Relaxed surfaces of TcAlGa (P3212)

Miller indices refer to the conventional cell with roughly a = 4.7 Å, c = 6.6 Å. A slab's termination, or an adsorbate's site, needn't be the most stable one. Unless it was free, the lattice is the bulk crystal's, which may come from another functional.

A (0001) slab (6 Al, 6 Ga and 6 Tc atoms), relaxed in RPBE:
18
Lattice="4.8121 0 0 -2.4061 4.1674 0 0 0 25.5677" pbc="T T F"
Ga 1.242 0.699 7.104
Al 1.246 3.48 7.212
Tc -1.151 2.075 7.287
Al 0.037 1.331 9.431
Ga 2.429 2.703 9.449
Tc 0.013 4.114 9.459
Ga 3.54 0.771 11.667
Tc 1.159 2.136 11.673
Al -1.243 3.53 11.68
Ga 1.272 0.771 13.901
Tc -1.159 2.136 13.895
Al 1.243 3.53 13.888
Al -0.037 1.331 16.136
Ga 2.383 2.703 16.118
Tc -0.013 4.114 16.109
Tc 1.151 2.075 18.281
Al -1.246 3.48 18.356
Ga 3.57 0.699 18.464

A (0001) slab with C added as an adsorbate (18 Al, 1 C, 18 Ga and 18 Tc atoms), relaxed in RPBE with the first 36 atoms held:
55
Lattice="0 8.3349 0 -7.2182 4.1674 0 0 0 25.5677" pbc="T T F"
Ga -5.977 4.866 5.854
Ga -1.164 4.866 5.854
Ga -3.57 9.034 5.854
Tc -1.151 2.075 6.037
Al -3.566 3.48 5.962
Tc -3.557 6.242 6.037
Al -5.972 7.647 5.962
Al -1.16 7.647 5.962
Tc -5.963 10.41 6.037
Ga -2.383 2.703 8.199
Tc -4.8 4.114 8.209
Al -7.181 5.498 8.181
Al -2.369 5.498 8.181
Ga -4.789 6.87 8.199
Tc -7.206 8.281 8.209
Tc -2.393 8.281 8.209
Al -4.775 9.666 8.181
Ga -7.195 11.037 8.199
Ga -1.272 0.771 10.417
Tc -3.654 2.136 10.423
Al -6.055 3.53 10.43
Al -1.243 3.53 10.43
Ga -3.678 4.938 10.417
Tc -6.06 6.303 10.423
Tc -1.247 6.303 10.423
Al -3.649 7.697 10.43
Ga -6.084 9.106 10.417
Tc -1.159 2.136 12.645
Al -3.569 3.53 12.638
Tc -3.565 6.303 12.645
Al -5.975 7.697 12.638
Al -1.163 7.697 12.638
Tc -5.971 10.471 12.645
Ga -5.946 4.938 12.651
Ga -1.134 4.938 12.651
Ga -3.54 9.106 12.651
Ga -7.214 11.112 14.847
Al -0.018 1.334 14.866
Ga -2.408 2.716 14.884
Tc -4.803 4.184 14.872
Al -2.451 5.56 14.881
Ga -4.798 6.907 14.854
Tc -7.196 8.333 14.932
Tc -2.399 8.301 14.875
Al -4.834 9.73 14.906
Tc -3.631 2.107 17.015
Tc -1.051 5.969 16.985
Tc -6.218 6.558 16.973
C -7.203 8.369 16.974
Al -6.031 3.575 17.116
Al -3.575 7.636 17.128
Ga -1.215 8.966 17.248
Ga -3.684 4.941 17.25
Al -1.598 3.282 17.639
Ga -5.627 9.303 17.857

A (0001) slab (18 Al, 18 Ga and 18 Tc atoms), relaxed in RPBE with the first 36 atoms held:
54
Lattice="0 8.3349 0 -7.2182 4.1674 0 0 0 25.5677" pbc="T T F"
Ga -5.977 4.866 5.854
Ga -1.164 4.866 5.854
Ga -3.57 9.034 5.854
Tc -1.151 2.075 6.037
Al -3.566 3.48 5.962
Tc -3.557 6.242 6.037
Al -5.972 7.647 5.962
Al -1.16 7.647 5.962
Tc -5.963 10.41 6.037
Ga -2.383 2.703 8.199
Tc -4.8 4.114 8.209
Al -7.181 5.498 8.181
Al -2.369 5.498 8.181
Ga -4.789 6.87 8.199
Tc -7.206 8.281 8.209
Tc -2.393 8.281 8.209
Al -4.775 9.666 8.181
Ga -7.195 11.037 8.199
Ga -1.272 0.771 10.417
Tc -3.654 2.136 10.423
Al -6.055 3.53 10.43
Al -1.243 3.53 10.43
Ga -3.678 4.938 10.417
Tc -6.06 6.303 10.423
Tc -1.247 6.303 10.423
Al -3.649 7.697 10.43
Ga -6.084 9.106 10.417
Tc -1.159 2.136 12.645
Al -3.569 3.53 12.638
Tc -3.565 6.303 12.645
Al -5.975 7.697 12.638
Al -1.163 7.697 12.638
Tc -5.971 10.471 12.645
Ga -5.946 4.938 12.651
Ga -1.134 4.938 12.651
Ga -3.54 9.106 12.651
Al -0.063 1.22 14.805
Ga -4.716 6.907 14.809
Ga -2.414 2.722 14.88
Tc -4.827 4.186 14.883
Al -2.426 5.515 14.9
Ga -0.016 6.851 14.87
Tc -2.417 8.327 14.868
Al -4.817 9.728 14.903
Tc -7.156 8.187 15.043
Tc -6.281 6.624 16.798
Tc -1.31 6.362 17.041
Tc -3.71 2.215 17.067
Al -6.152 3.666 17.089
Al -3.707 7.827 17.118
Ga -1.321 0.866 17.218
Al -1.439 3.698 17.217
Ga -3.738 5.052 17.217
Ga -6.098 9.314 17.349
